Relaxed structures from a DFT study of Pd on Al's site at the superlattice intrinsic stacking fault on (111) in Al3Sc (Pm-3m)

They can include metastable forms and reference structures, such as a clean host or a free molecule. Learned potentials proposed many of the starting structures, and made any amorphous part.

A guest at one site (Al89PdSc30), relaxed in r2SCAN:
120
Lattice="8.6692 -5.0052 0 0 10.0104 0 -2.8897 -1.6684 23.5511" pbc="T T T"
Sc 5.78 -3.331 1.212
Al 1.444 -0.828 1.211
Al 4.335 -0.828 1.211
Al 7.224 -0.828 1.213
Al 0 1.673 1.213
Sc 2.89 1.673 1.212
Al 5.78 1.673 1.213
Al 1.446 4.177 1.212
Al 4.335 4.177 1.212
Al 7.225 4.177 1.212
Sc 0 6.68 1.212
Al 2.89 6.679 1.211
Al 7.227 -4.166 3.575
Sc 2.89 -1.662 3.569
Al 5.781 -1.661 3.575
Al 1.446 0.84 3.576
Al 4.335 0.839 3.576
Al 7.225 0.84 3.575
Sc 0.001 3.343 3.573
Al 2.89 3.342 3.577
Sc 5.779 3.341 3.573
Al 1.446 5.845 3.576
Al 4.335 5.844 3.574
Al 0.001 8.348 3.576
Al 4.336 -2.497 5.931
Al 7.232 -2.495 5.937
Al 2.891 0.004 5.937
Sc 5.783 0.006 5.948
Al 1.444 2.509 5.94
Al 4.338 2.509 5.939
Al 7.225 2.511 5.941
Al 0.003 5.01 5.94
Sc 2.891 5.009 5.949
Al 5.783 5.005 5.938
Al 1.449 7.516 5.936
Sc 0.001 0.006 5.955
Sc 5.782 -3.329 8.289
Al 1.442 -0.823 8.304
Al 4.336 -0.832 8.282
Al 7.236 -0.83 8.297
Al 0.005 1.675 8.31
Sc 2.89 1.671 8.307
Al 5.784 1.684 8.302
Al 1.441 4.173 8.305
Al 4.345 4.172 8.299
Al 7.228 4.176 8.313
Sc 0.008 6.686 8.306
Al 2.896 6.684 8.28
Al 7.297 -4.206 10.624
Sc 2.902 -1.668 10.605
Al 5.772 -1.588 10.635
Al 4.406 0.796 10.632
Al 7.149 0.789 10.632
Al 2.896 3.435 10.631
Al 1.519 5.806 10.632
Al 4.268 5.816 10.636
Al 1.391 0.772 10.68
Sc 0.002 3.333 10.68
Sc 5.792 3.348 10.681
Al 0.033 8.431 10.68
Sc 2.927 1.739 12.949
Sc -0.039 6.613 12.948
Al 2.848 -3.332 12.98
Sc 5.808 -3.348 12.954
Al -1.286 -0.796 12.975
Pd 1.413 -0.813 12.973
Al 4.312 -0.793 12.979
Al 0.051 1.523 12.975
Al 5.769 1.573 12.981
Al -1.544 4.194 12.979
Al 1.526 4.236 12.98
Al 4.269 4.254 12.978
Al 4.344 -4.153 15.314
Al 5.772 -1.679 15.317
Al 0.036 -1.648 15.26
Al -1.441 0.836 15.323
Al 1.45 0.799 15.257
Al 4.322 0.847 15.318
Sc -0.003 3.329 15.292
Al 2.889 3.333 15.324
Sc 5.788 3.348 15.292
Al -1.438 5.848 15.321
Al 1.431 5.849 15.318
Sc 2.902 -1.672 15.363
Al 5.786 -5.001 17.672
Al 1.437 -2.501 17.673
Al 4.346 -2.503 17.685
Sc 0.007 0.003 17.661
Al 2.89 0.015 17.672
Sc 5.778 0.005 17.661
Al -1.44 2.503 17.673
Al 1.449 2.501 17.662
Al 4.339 2.511 17.671
Al 0 5.005 17.671
Sc 2.89 5.013 17.661
Al -1.438 7.515 17.662
Al 2.891 -3.333 20.038
Sc 5.783 -3.331 20.043
Al -1.444 -0.83 20.033
Al 1.445 -0.828 20.036
Al 4.337 -0.827 20.039
Al 0.002 1.675 20.033
Sc 2.89 1.675 20.036
Al 5.781 1.676 20.032
Al -1.445 4.178 20.035
Al 1.444 4.175 20.033
Al 4.335 4.178 20.035
Sc 0 6.68 20.036
Al 4.335 -4.165 22.401
Al 0.001 -1.662 22.398
Sc 2.891 -1.662 22.402
Al 5.781 -1.66 22.399
Al -1.443 0.84 22.398
Al 1.446 0.84 22.399
Al 4.336 0.841 22.397
Sc 0.001 3.343 22.398
Al 2.891 3.342 22.399
Sc 5.78 3.343 22.398
Al -1.444 5.846 22.399
Al 1.447 5.845 22.397

A guest at one site (Al89PdSc30), relaxed in r2SCAN:
120
Lattice="8.6692 -5.0052 0 0 10.0104 0 -2.8897 -1.6684 23.5511" pbc="T T T"
Sc 5.784 -3.334 1.211
Al 1.449 -0.83 1.21
Al 4.34 -0.83 1.21
Al 7.229 -0.832 1.209
Al 0.005 1.669 1.211
Sc 2.895 1.673 1.214
Al 5.784 1.67 1.209
Al 1.45 4.174 1.212
Al 4.34 4.175 1.21
Al 7.23 4.174 1.208
Sc 0.003 6.677 1.215
Al 2.895 6.678 1.212
Al 7.23 -4.168 3.572
Sc 2.892 -1.663 3.572
Al 5.782 -1.662 3.574
Al 1.447 0.838 3.574
Al 4.338 0.837 3.575
Al 7.227 0.838 3.574
Sc 0.004 3.341 3.571
Al 2.892 3.343 3.574
Sc 5.782 3.34 3.571
Al 1.449 5.843 3.574
Al 4.337 5.844 3.572
Al 0.003 8.348 3.574
Al 4.332 -2.494 5.936
Al 7.229 -2.495 5.933
Sc -0.001 0.004 5.947
Al 2.891 0.002 5.94
Sc 5.781 0.005 5.948
Al 1.445 2.509 5.939
Al 4.34 2.511 5.94
Al 7.221 2.511 5.937
Al 0.002 5.007 5.935
Sc 2.892 5.013 5.948
Al 5.781 5.007 5.936
Al 1.449 7.516 5.935
Sc 5.782 -3.328 8.293
Al 1.452 -0.83 8.292
Al 4.331 -0.83 8.297
Al 7.235 -0.832 8.291
Al 0.001 1.682 8.288
Sc 2.893 1.676 8.319
Al 5.782 1.683 8.294
Al 1.44 4.176 8.291
Al 4.343 4.175 8.293
Al 7.215 4.172 8.297
Sc 0.003 6.681 8.293
Al 2.892 6.693 8.294
Al 7.283 -4.21 10.634
Al 5.78 -1.582 10.642
Al 1.346 0.789 10.623
Al 4.426 0.788 10.647
Al 7.155 0.801 10.641
Sc 0.001 3.343 10.65
Al 2.885 3.455 10.622
Al 1.513 5.818 10.634
Al 4.265 5.816 10.64
Al -0.009 8.426 10.639
Sc 2.894 -1.648 10.664
Sc 5.771 3.334 10.667
Sc 2.862 1.69 12.872
Al 2.882 -3.416 12.978
Sc 5.775 -3.316 12.968
Al -1.373 -0.778 12.979
Al 1.372 -0.787 12.984
Al 4.381 -0.751 13.041
Al -0.002 1.597 12.983
Al 5.735 1.593 13.041
Al -1.517 4.218 12.971
Al 1.509 4.217 12.981
Al 4.261 4.221 12.983
Sc -0.017 6.675 12.967
Al 4.344 -4.164 15.323
Al 0.002 -1.673 15.325
Sc 2.857 -1.725 15.313
Al 5.737 -1.592 15.328
Al 1.536 0.841 15.31
Al -1.439 0.864 15.323
Pd 4.307 0.853 15.303
Sc -0.006 3.344 15.314
Al 2.932 3.263 15.312
Sc 5.816 3.398 15.311
Al -1.529 5.845 15.325
Al 1.425 5.825 15.324
Al 2.939 0.026 17.601
Al 4.342 2.456 17.602
Al 5.787 -5.005 17.682
Al 1.452 -2.502 17.682
Al 4.341 -2.5 17.675
Sc 0.019 0.009 17.657
Sc 5.812 -0.013 17.721
Al -1.438 2.507 17.68
Al 1.447 2.507 17.676
Al 0.005 5.006 17.679
Sc 2.896 4.994 17.656
Al -1.44 7.51 17.675
Al 2.898 -3.344 20.036
Sc 5.787 -3.336 20.042
Al -1.43 -0.829 20.035
Al 1.46 -0.83 20.023
Al 4.339 -0.835 20.034
Al 0.014 1.666 20.035
Sc 2.906 1.666 20.024
Al 5.788 1.673 20.034
Al -1.43 4.17 20.048
Al 1.458 4.17 20.035
Al 4.345 4.165 20.024
Sc 0.009 6.677 20.041
Al 4.34 -4.172 22.397
Al 0.009 -1.662 22.397
Sc 2.898 -1.667 22.395
Al 5.787 -1.666 22.401
Al -1.437 0.836 22.4
Al 1.454 0.836 22.395
Al 4.342 0.837 22.396
Sc 0.009 3.339 22.402
Al 2.899 3.339 22.393
Sc 5.787 3.34 22.396
Al -1.437 5.842 22.403
Al 1.452 5.842 22.399

A guest at one site (Al89PdSc30), relaxed in r2SCAN:
120
Lattice="8.6692 -5.0052 0 0 10.0104 0 -2.8897 -1.6684 23.5511" pbc="T T T"
Sc 5.784 -3.335 1.208
Al 1.451 -0.831 1.21
Al 4.339 -0.834 1.206
Al 7.23 -0.832 1.211
Al 0.007 1.673 1.207
Sc 2.896 1.671 1.208
Al 5.786 1.669 1.212
Al 1.451 4.172 1.205
Al 4.34 4.174 1.207
Al 7.232 4.175 1.212
Sc 0.007 6.676 1.213
Al 2.897 6.676 1.205
Al 7.23 -4.167 3.571
Sc 2.893 -1.665 3.569
Al 5.784 -1.663 3.573
Al 1.449 0.838 3.571
Al 4.34 0.835 3.57
Al 7.227 0.837 3.573
Sc 0.004 3.342 3.571
Al 2.893 3.343 3.57
Sc 5.782 3.341 3.571
Al 1.451 5.843 3.571
Al 4.337 5.844 3.57
Al 0.004 8.349 3.573
Al 4.335 -2.496 5.933
Al 7.229 -2.495 5.933
Sc 0.001 0.006 5.947
Al 2.892 0.002 5.934
Sc 5.782 0.006 5.947
Al 1.443 2.509 5.935
Al 4.339 2.51 5.933
Al 7.224 2.511 5.935
Al 0.001 5.009 5.935
Sc 2.891 5.01 5.947
Al 5.781 5.008 5.933
Al 1.45 7.515 5.932
Sc 5.781 -3.329 8.296
Al 1.453 -0.829 8.289
Al 4.33 -0.83 8.292
Al 7.233 -0.83 8.294
Al 0.003 1.683 8.294
Sc 2.893 1.677 8.295
Al 5.781 1.683 8.29
Al 1.44 4.175 8.298
Al 4.343 4.176 8.29
Al 7.219 4.174 8.292
Sc 0.003 6.682 8.297
Al 2.893 6.688 8.29
Al 7.295 -4.205 10.635
Al 5.776 -1.577 10.634
Al 1.376 0.801 10.64
Al 4.399 0.804 10.639
Al 7.15 0.802 10.634
Al 2.89 3.425 10.64
Al 1.516 5.805 10.635
Al 4.265 5.806 10.636
Al 0.001 8.432 10.636
Sc 2.889 -1.66 10.652
Sc 0 3.345 10.675
Sc 5.781 3.346 10.651
Al 2.895 -3.405 12.979
Sc 5.782 -3.329 12.96
Al -1.379 -0.795 12.978
Al 1.375 -0.786 12.993
Al 4.391 -0.783 12.983
Al 0 1.57 12.988
Al 5.768 1.6 12.983
Sc 2.877 1.68 12.977
Al -1.543 4.234 12.974
Al 1.534 4.229 12.987
Al 4.263 4.217 12.992
Sc -0.002 6.675 12.959
Sc -0.028 3.356 15.238
Al 4.339 -4.162 15.317
Al -0.003 -1.669 15.318
Sc 2.887 -1.653 15.325
Al 5.778 -1.67 15.326
Al -1.447 0.84 15.326
Al 4.33 0.84 15.324
Sc 5.767 3.336 15.325
Al -1.441 5.847 15.324
Al 1.442 5.844 15.326
Al 1.443 0.891 15.393
Al 2.843 3.315 15.396
Al 5.783 -4.996 17.677
Al 1.443 -2.503 17.678
Al 4.353 -2.478 17.678
Sc -0.031 -0.056 17.664
Sc 5.781 0.004 17.665
Al 2.848 0.081 17.684
Al -1.354 2.505 17.67
Pd 1.436 2.514 17.673
Al 4.245 2.505 17.683
Al 0.048 4.935 17.668
Sc 2.929 5.068 17.663
Al -1.451 7.487 17.678
Al 2.896 -3.343 20.04
Sc 5.796 -3.328 20.034
Al -1.433 -0.828 20.04
Al 1.447 -0.829 20.033
Al 4.344 -0.829 20.035
Al 0.049 1.693 19.962
Al 5.784 1.666 20.035
Al 1.453 4.126 19.962
Al -1.442 4.176 20.034
Al 4.336 4.175 20.033
Sc 0.005 6.665 20.034
Sc 2.923 1.655 20.094
Al 4.348 -4.165 22.398
Al 0.007 -1.673 22.398
Sc 2.897 -1.667 22.396
Al 5.792 -1.669 22.396
Al -1.43 0.839 22.385
Al 1.448 0.834 22.395
Al 4.351 0.832 22.409
Sc 0.015 3.336 22.385
Al 2.898 3.344 22.393
Sc 5.788 3.341 22.396
Al -1.432 5.839 22.397
Al 1.455 5.834 22.385

A guest at one site (Al89PdSc30), relaxed in r2SCAN:
120
Lattice="8.6692 -5.0052 0 0 10.0104 0 -2.8897 -1.6684 23.5511" pbc="T T T"
Sc 5.786 -3.335 1.21
Al 1.46 -0.83 1.197
Al 4.338 -0.835 1.206
Al 7.241 -0.838 1.22
Al 0.013 1.667 1.208
Sc 2.905 1.666 1.199
Al 5.787 1.674 1.206
Al 1.458 4.17 1.207
Al 4.344 4.165 1.197
Al 7.239 4.177 1.208
Sc 0.007 6.676 1.21
Al 2.896 6.668 1.209
Al 7.233 -4.17 3.572
Sc 2.896 -1.666 3.566
Al 5.786 -1.665 3.574
Al 1.451 0.835 3.566
Al 4.343 0.835 3.568
Al 7.231 0.836 3.573
Sc 0.008 3.339 3.571
Al 2.899 3.341 3.566
Sc 5.786 3.339 3.565
Al 1.453 5.841 3.572
Al 4.339 5.839 3.569
Al 0.007 8.349 3.568
Al 4.337 -2.498 5.931
Al 7.231 -2.497 5.932
Sc 0.005 0.005 5.945
Al 2.895 0.002 5.929
Sc 5.784 0.004 5.948
Al 1.449 2.509 5.931
Al 4.343 2.509 5.93
Al 7.227 2.508 5.932
Al 0.005 5.007 5.933
Sc 2.894 5.009 5.945
Al 5.784 5.007 5.933
Al 1.453 7.514 5.93
Sc 5.784 -3.329 8.294
Al 1.455 -0.832 8.287
Al 4.33 -0.833 8.289
Al 7.236 -0.831 8.288
Al 0.005 1.683 8.287
Sc 2.896 1.675 8.293
Al 5.784 1.683 8.286
Al 1.441 4.173 8.288
Al 4.347 4.174 8.286
Al 7.221 4.173 8.288
Sc 0.005 6.68 8.294
Al 2.894 6.688 8.287
Al 7.296 -4.206 10.631
Al 5.779 -1.578 10.631
Al 1.376 0.801 10.633
Al 4.407 0.8 10.634
Al 7.154 0.801 10.633
Al 2.89 3.426 10.633
Al 1.517 5.806 10.633
Al 4.263 5.805 10.631
Al 0.001 8.429 10.632
Sc 2.891 -1.661 10.652
Sc 0.002 3.344 10.653
Sc 5.78 3.344 10.652
Al 2.887 -3.407 12.987
Sc 5.776 -3.33 12.956
Al -1.378 -0.787 12.977
Al 1.376 -0.788 12.984
Al 4.398 -0.788 12.986
Al -0.002 1.595 12.978
Al 5.775 1.593 12.983
Sc 2.887 1.676 12.961
Al -1.519 4.219 12.98
Al 1.513 4.221 12.983
Al 4.262 4.219 12.981
Sc -0.002 6.68 12.961
Al 4.333 -4.157 15.324
Al -0.004 -1.674 15.329
Sc 2.878 -1.659 15.336
Al 5.77 -1.668 15.327
Al -1.465 0.849 15.314
Al 1.452 0.847 15.326
Al 4.315 0.842 15.338
Sc -0.004 3.344 15.319
Al 2.885 3.342 15.325
Sc 5.774 3.342 15.319
Al -1.448 5.847 15.322
Al 1.432 5.858 15.337
Sc -0.03 0.023 17.611
Al 5.778 -4.994 17.681
Al 4.341 -2.501 17.679
Sc 5.769 0 17.672
Al -1.451 2.506 17.682
Al 1.448 2.505 17.683
Al 4.327 2.506 17.676
Al -0.002 5.018 17.675
Sc 2.888 5.022 17.673
Al -1.44 7.513 17.683
Al 1.436 -2.447 17.753
Al 2.843 -0.013 17.754
Al 2.849 -3.26 20.045
Sc 5.783 -3.333 20.042
Al -1.35 -0.83 20.034
Pd 1.447 -0.83 20.038
Al 4.249 -0.83 20.044
Al 0.049 1.593 20.033
Sc 2.928 1.733 20.042
Al 5.783 1.67 20.038
Al -1.457 4.155 20.039
Al 1.449 4.175 20.039
Al 4.348 4.199 20.039
Sc -0.033 6.617 20.043
Al 0.05 -1.646 22.328
Al 1.455 0.789 22.328
Al 4.344 -4.166 22.398
Al 5.786 -1.669 22.398
Al -1.441 0.839 22.401
Al 4.339 0.838 22.396
Sc 0.008 3.329 22.391
Al 2.898 3.337 22.403
Sc 5.797 3.345 22.39
Al -1.434 5.843 22.405
Al 1.449 5.844 22.396
Sc 2.925 -1.682 22.454

A guest at one site (Al89PdSc30), relaxed in r2SCAN:
120
Lattice="8.6692 -5.0052 0 0 10.0104 0 -2.8897 -1.6684 23.5511" pbc="T T T"
Al 5.831 1.691 1.137
Al 7.235 4.124 1.135
Sc 5.786 -3.344 1.204
Al 1.448 -0.831 1.207
Al 4.345 -0.83 1.214
Al 7.229 -0.83 1.207
Al 0.007 1.667 1.214
Sc 2.906 1.675 1.204
Al 1.455 4.175 1.207
Al 4.337 4.176 1.211
Al 2.896 6.672 1.209
Sc 0.036 6.658 1.268
Al 7.236 -4.178 3.559
Sc 2.898 -1.665 3.567
Al 5.787 -1.671 3.571
Al 1.458 0.839 3.571
Al 4.352 0.838 3.559
Al 7.227 0.833 3.568
Sc 0.008 3.338 3.567
Al 2.903 3.338 3.569
Sc 5.795 3.335 3.555
Al 1.464 5.835 3.582
Al 4.348 5.839 3.569
Al 0.008 8.351 3.567
Al 4.34 -2.497 5.932
Al 7.233 -2.5 5.928
Sc 0.007 0.003 5.942
Al 2.899 0.004 5.928
Sc 5.787 0.003 5.942
Al 1.451 2.506 5.932
Al 4.345 2.506 5.925
Al 7.229 2.507 5.929
Al 0.008 5.005 5.934
Sc 2.899 5.007 5.946
Al 5.789 5.005 5.926
Al 1.456 7.513 5.933
Sc 5.787 -3.331 8.292
Al 1.46 -0.832 8.284
Al 4.334 -0.833 8.287
Al 7.239 -0.833 8.285
Al 0.007 1.681 8.286
Sc 2.897 1.675 8.294
Al 5.787 1.682 8.284
Al 1.444 4.171 8.289
Al 4.351 4.173 8.285
Al 7.223 4.171 8.285
Sc 0.008 6.679 8.295
Al 2.898 6.688 8.286
Al 7.299 -4.207 10.629
Al 5.783 -1.582 10.63
Al 1.378 0.799 10.631
Al 4.409 0.798 10.631
Al 7.157 0.798 10.631
Al 2.894 3.425 10.63
Al 1.521 5.804 10.631
Al 4.269 5.805 10.63
Al 0.003 8.43 10.63
Sc 2.894 -1.662 10.651
Sc 0.005 3.343 10.652
Sc 5.785 3.341 10.652
Al 2.891 -3.412 12.981
Sc 5.781 -3.332 12.96
Al -1.375 -0.789 12.98
Al 1.375 -0.789 12.982
Al 4.405 -0.789 12.982
Al 0.001 1.591 12.98
Al 5.78 1.593 12.982
Sc 2.89 1.673 12.956
Al -1.517 4.217 12.981
Al 1.517 4.218 12.98
Al 4.266 4.218 12.982
Sc 0 6.677 12.957
Al 4.341 -4.158 15.326
Al -0.005 -1.674 15.328
Sc 2.886 -1.663 15.323
Al 5.774 -1.671 15.331
Al -1.456 0.842 15.326
Al 1.448 0.844 15.321
Al 4.324 0.844 15.328
Sc -0.005 3.343 15.316
Al 2.885 3.335 15.322
Sc 5.776 3.342 15.323
Al 1.434 5.85 15.325
Al -1.441 5.851 15.328
Al 5.777 -4.989 17.68
Al 1.432 -2.501 17.681
Al 4.331 -2.49 17.692
Sc -0.003 0.006 17.667
Al 2.886 0.005 17.685
Sc 5.768 0.011 17.68
Al -1.457 2.511 17.682
Al 1.434 2.514 17.67
Al 4.334 2.511 17.685
Al -0.009 5.017 17.682
Sc 2.887 5.012 17.667
Al -1.454 7.512 17.692
Al 2.887 -3.328 20.036
Al -1.45 -0.828 20.036
Al 1.444 -0.826 20.043
Al -0.002 1.677 20.04
Sc 2.858 1.693 19.988
Al -1.445 4.177 20.039
Al 1.44 4.177 20.042
Al 4.333 4.177 20.043
Sc 5.777 -3.319 20.051
Al 4.329 -0.777 20.114
Al 5.733 1.653 20.113
Sc -0.013 6.675 20.051
Al 4.338 -4.166 22.402
Al 0.002 -1.664 22.4
Sc 2.857 -1.724 22.4
Al 5.738 -1.588 22.407
Al 1.537 0.84 22.397
Pd 4.336 0.838 22.4
Al -1.43 0.862 22.4
Sc 0.001 3.342 22.4
Al 2.936 3.267 22.395
Sc 5.817 3.401 22.399
Al -1.534 5.843 22.406
Al 1.435 5.822 22.4
